Computed properties of KRbReBr6 (F-43m)

This crystal was modelled from Rb2ReBr6 (Fm-3m; itself a constructed crystal) by replacing 50% of the Rb by K in an ordered pattern.

The geometry is from PBEsol (VASP, 450 eV cutoff) under symmetry constraints. Single-point runs followed with r2SCAN+SOC (VASP). Values from the machine-learned potential PET-OMat-S follow a separate relaxation.

Computing times, on virtual CPUs of a shared Intel Xeon server
Method | k-points | One run
PBEsol (VASP) | 4×4×4 | not given
r2SCAN (GPAW) | 4×4×4 | 4.3 min on 4 CPUs
r2SCAN+SOC (VASP) | 4×4×4 | not given
mTASK (VASP) | 4×4×4 | not given
HSE06 (Quantum ESPRESSO) | 2×2×2 | not given
PET-OMat-S | n/a | under 1 s on 1 CPU
One run is the wall time to compute the 9-atom cell from scratch, at fixed geometry with those k-points, plus any analysis of its bands, orbitals and charges, which differs between methods.

The formation energy's elemental references include the Br2 molecule. Bulk KRbReBr6 was computed with parallel spins. At its relaxed geometry under PBEsol, one antiparallel start ends about 35 meV per magnetic atom lower, so the moment, gap and stability given are not the ground state's.

The crystal is cubic (F-43m). Its primitive cell in POSCAR format:
KRbReBr6
1.0
0 5.1906 5.1906
5.1906 0 5.1906
5.1906 5.1906 0
Br K Rb Re
6 1 1 1
Direct
0.7588 0.2412 0.2412
0.2412 0.7588 0.7588
0.2412 0.7588 0.2412
0.7588 0.2412 0.7588
0.2412 0.2412 0.7588
0.7588 0.7588 0.2412
0.25 0.25 0.25
0.75 0.75 0.75
0 0 0

At 0 K, PBEsol finds a vibration that is very soft or unstable.

Property | Method and value
Band gap (eV) | r2SCAN+SOC gives 1.24
Formation energy (eV/atom) | PBEsol gives −1.115, PET-OMat-S gives −1.139
Spin moment per atom (μB) | PBEsol gives 0.33, r2SCAN+SOC gives 0.33
Volume per atom (Å³) | PBEsol gives 31.08, PET-OMat-S gives 34.49

mTASK in the program VASP disagrees on the band gap, giving 2.59 eV. LDA in the program GPAW disagrees on the band gap, giving 0.22 eV.